Relaxed surfaces of ZrNi4P2 (P42/mnm)

Miller indices refer to the conventional cell with roughly a = 6.9 Å, c = 3.5 Å. A slab's termination, or an adsorbate's site, needn't be the most stable one. Unless it was free, the lattice is the bulk crystal's, which may come from another functional.

A (211) slab (40 Ni, 20 P and 10 Zr atoms), relaxed in r2SCAN:
70
Lattice="7.7531 0 0 -3.2435 9.344 0 0 0 25.862" pbc="T T F"
P 3.96 1.646 7.62
Ni 1.78 9.048 7.645
P 0.144 1.33 7.928
Ni 3.112 6.797 8.031
Ni 1.972 2.526 8.112
Ni -0.323 3.475 8.39
Zr 4.427 4.203 8.393
Ni 1.568 4.994 8.36
P 1.005 7.164 8.377
Zr -0.968 9.011 8.406
Ni -0.765 5.903 8.487
Ni 5.856 1.673 8.847
P 5.104 6.925 8.804
Ni 3.944 8.891 8.989
Ni 3.522 1.78 9.869
P 2.319 3.709 9.968
Ni 1.585 8.951 10.048
P 6.199 3.429 10.228
Ni 0.301 4.664 10.471
Ni 0.051 7.142 10.525
Zr 0.626 1.711 10.616
Ni 5.72 5.62 10.582
Zr 2.862 6.42 10.583
Ni -2.321 8.092 10.778
P -0.446 9.314 11.004
Ni 4.19 3.832 11.185
P 3.446 9.05 11.236
Ni 5.527 1.645 11.397
Ni 1.871 3.916 12.165
P 0.725 5.876 12.279
Ni 3.184 1.752 12.358
P 4.624 5.562 12.565
Ni -1.272 6.801 12.707
Zr -0.989 3.841 12.931
Ni 4.125 7.732 12.916
Zr 1.266 8.513 12.931
Ni -1.593 9.294 12.946
Ni 7.048 0.881 13.155
P 1.152 2.121 13.297
Ni 2.592 5.93 13.504
P 5.051 1.806 13.583
Ni 3.905 3.766 13.697
Ni 0.249 6.037 14.465
P -0.913 7.976 14.626
Ni 1.585 3.851 14.677
P 2.978 7.712 14.858
Ni -2.9 8.934 15.084
Zr 5.149 5.971 15.246
Ni 5.724 0.54 15.337
Zr 2.913 1.263 15.279
Ni 0.055 2.063 15.279
Ni 5.475 3.019 15.391
P -0.424 4.254 15.633
Ni 0.947 8.076 15.814
P 3.456 3.973 15.894
Ni 2.254 5.902 15.993
Ni -1.412 8.136 16.873
Ni -0.081 6.01 17.015
P 0.672 0.758 17.058
Ni 6.541 1.78 17.375
P 4.771 0.518 17.485
Ni 4.208 2.688 17.502
Zr 1.348 3.479 17.469
Ni 6.099 4.207 17.472
Zr 3.501 8.016 17.456
Ni 2.664 0.885 17.831
Ni 3.804 5.157 17.75
P -2.121 6.353 17.933
P 1.816 6.037 18.242
Ni 0.752 7.979 18.217

A (221) slab (48 Ni, 24 P and 12 Zr atoms), relaxed in r2SCAN with the first 30 atoms held:
84
Lattice="9.7505 0 0 4.8753 8.606 0 0 0 26.8089" pbc="T T F"
P 4.875 1.709 11.274
Zr 9.751 5.844 11.518
P 9.751 1.374 11.761
Ni 8.531 3.227 12.195
Ni 10.97 3.227 12.195
Ni 2.042 0.851 12.521
Ni 7.709 0.851 12.521
Ni 6.917 5.153 12.523
Ni 12.584 5.153 12.523
Zr 4.875 7.305 12.522
P 7.609 7.305 12.522
P 11.892 7.305 12.522
Ni 3.656 2.778 12.848
Ni 6.095 2.778 12.848
P 4.875 4.631 13.283
Zr 4.875 0.16 13.526
P 9.751 4.296 13.77
Ni 8.531 6.149 14.204
Ni 10.97 6.149 14.204
P 2.733 1.621 14.531
P 7.017 1.621 14.531
Zr 9.751 1.621 14.531
Ni 7.709 3.773 14.53
Ni 11.792 3.773 14.53
Ni 6.917 8.075 14.531
Ni 12.584 8.075 14.531
Ni 3.656 5.7 14.857
Ni 6.095 5.7 14.857
P 4.875 7.553 15.291
Zr 4.875 3.082 15.535
P 4.875 4.128 7.813
Zr 4.875 8.473 7.78
Ni 3.647 5.972 8.313
Ni 6.103 5.972 8.313
P 2.067 1.476 8.382
P 7.683 1.476 8.382
Ni 2.831 3.587 8.499
Ni 6.919 3.587 8.499
Ni 7.643 7.975 8.528
Ni 11.858 7.975 8.528
Zr 4.875 1.513 8.63
Ni 8.509 5.582 8.921
Ni 10.992 5.582 8.921
P 9.751 7.413 9.032
Zr 9.751 2.95 9.469
P 4.875 7.026 9.849
Ni 1.223 0.302 10.221
Ni 8.527 0.302 10.221
Ni 2.812 2.196 10.513
Ni 6.939 2.196 10.513
Zr 4.875 4.367 10.53
P 7.591 4.364 10.493
P 11.911 4.364 10.493
Ni 6.928 6.555 10.553
Ni 12.573 6.555 10.553
Ni 8.547 8.433 10.811
Ni 10.954 8.433 10.811
P 9.751 7.247 15.75
Ni 3.671 0.505 16.226
Ni 6.079 0.505 16.226
Ni 2.002 2.364 16.494
Ni 7.749 2.364 16.494
Zr 9.751 4.527 16.525
P 2.714 4.568 16.548
P 7.036 4.568 16.548
Ni 7.71 6.726 16.489
Ni 11.791 6.726 16.489
Ni 1.223 0.014 16.865
Ni 8.527 0.014 16.865
P 9.751 1.773 17.428
Zr 4.875 6.03 17.591
P 4.875 1.539 18.027
Ni 3.638 3.382 18.111
Ni 6.112 3.382 18.111
Zr 9.751 7.427 18.417
Ni 2.795 1.003 18.473
Ni 6.955 1.003 18.473
Ni 7.716 5.359 18.523
Ni 11.785 5.359 18.523
P 7.046 7.467 18.55
P 12.455 7.467 18.55
Ni 8.506 3.057 18.682
Ni 10.995 3.057 18.682
P 9.751 4.833 19.247

A (201) slab (40 Ni, 20 P and 10 Zr atoms), relaxed in r2SCAN:
70
Lattice="6.8947 0 0 0 9.8909 0 0 0 26.9578" pbc="T T F"
P 5.442 0.267 7.732
Ni 6.385 5.505 7.739
Ni 5.796 7.986 7.702
Zr 6.78 2.599 8.116
P 1.498 4.876 8.051
Ni 1.122 7.169 8.434
Ni 0.611 9.568 8.424
Ni 4.063 1.699 8.76
Ni 4.618 4.202 8.81
P 4.833 6.435 8.876
P 1.957 1.204 9.165
Zr 3.47 8.793 9.18
Ni 2.322 3.391 9.46
Ni 2.835 5.851 9.53
Ni 5.781 0.524 10.022
Ni 6.333 7.973 10.042
P 5.332 2.733 10.287
Zr 6.887 5.098 10.411
P 1.546 7.42 10.559
Ni 0.599 2.221 10.78
Ni 1.172 9.654 10.809
Ni 4.569 6.727 11.135
Ni 3.998 4.275 11.234
P 4.955 8.951 11.501
Zr 3.419 1.407 11.623
P 1.915 3.738 11.753
Ni 2.299 5.937 12.047
Ni 2.874 8.424 12.04
Ni 6.316 0.614 12.447
Ni 5.76 3.099 12.449
P 5.377 5.309 12.703
Zr 0.004 7.625 12.861
P 1.509 0.061 13.019
Ni 1.149 2.282 13.266
Ni 0.579 4.751 13.308
Ni 4.026 6.83 13.65
Ni 4.597 9.298 13.692
P 4.956 1.628 13.939
Zr 3.451 3.955 14.097
P 1.929 6.272 14.255
Ni 2.869 1.075 14.511
Ni 2.313 8.482 14.509
Ni 6.322 3.157 14.918
Ni 5.746 5.643 14.911
P 5.362 7.843 15.205
Zr 6.866 0.283 15.335
P 1.507 2.629 15.457
Ni 0.55 7.305 15.723
Ni 1.122 4.853 15.823
Ni 4.619 1.927 16.149
Ni 4.046 9.359 16.178
P 4.993 4.161 16.399
Zr 3.44 6.482 16.547
P 1.885 8.848 16.67
Ni 2.334 1.166 16.935
Ni 2.886 3.607 16.915
Ni 6.283 5.729 17.428
Ni 5.769 8.19 17.498
P 5.404 0.485 17.793
Zr 0.023 2.787 17.777
P 1.386 5.145 18.082
Ni 1.171 7.378 18.148
Ni 0.615 9.882 18.198
Ni 4.058 2.013 18.533
Ni 4.569 4.411 18.524
Zr 3.332 8.981 18.841
P 4.945 6.705 18.906
P 1.995 1.422 19.226
Ni 2.938 6.075 19.219
Ni 2.349 3.594 19.255

A (110) slab (24 Ni, 12 P and 6 Zr atoms), relaxed in r2SCAN with the first 14 atoms held:
42
Lattice="3.5459 0 0 0 9.7505 0 0 0 28.4062" pbc="T T F"
Ni 0 2.834 12.375
Ni 0 6.917 12.375
Ni 1.773 1.22 13.197
Ni 1.773 8.531 13.197
P 0 4.875 13.298
P 0 0 13.889
Ni 1.773 3.656 13.989
Ni 1.773 6.095 13.989
Ni 0 2.042 14.811
Ni 0 7.709 14.811
Zr 1.773 0 16.031
P 1.773 2.733 16.031
Zr 0 4.875 16.031
P 1.773 7.017 16.031
Ni 0 2.045 7.697
Ni 0 7.706 7.697
P 0 0 8.346
Ni 1.773 3.636 8.446
Ni 1.773 6.114 8.446
P 0 4.875 8.732
Ni 1.773 1.215 9.13
Ni 1.773 8.535 9.13
Ni 0 2.878 9.953
Ni 0 6.873 9.953
Zr 1.773 4.875 11.139
Zr 0 0 11.162
P 1.773 2.142 11.165
P 1.773 7.608 11.165
Ni 0 2.052 17.247
Ni 0 7.699 17.247
P 0 0 18.144
Ni 1.773 3.634 18.114
Ni 1.773 6.116 18.114
P 0 4.875 18.749
Ni 1.773 1.228 18.859
Ni 1.773 8.522 18.859
Ni 0 2.808 19.829
Ni 0 6.942 19.829
Zr 0 0 20.74
Zr 1.773 4.875 20.653
P 1.773 2.121 21.003
P 1.773 7.629 21.003
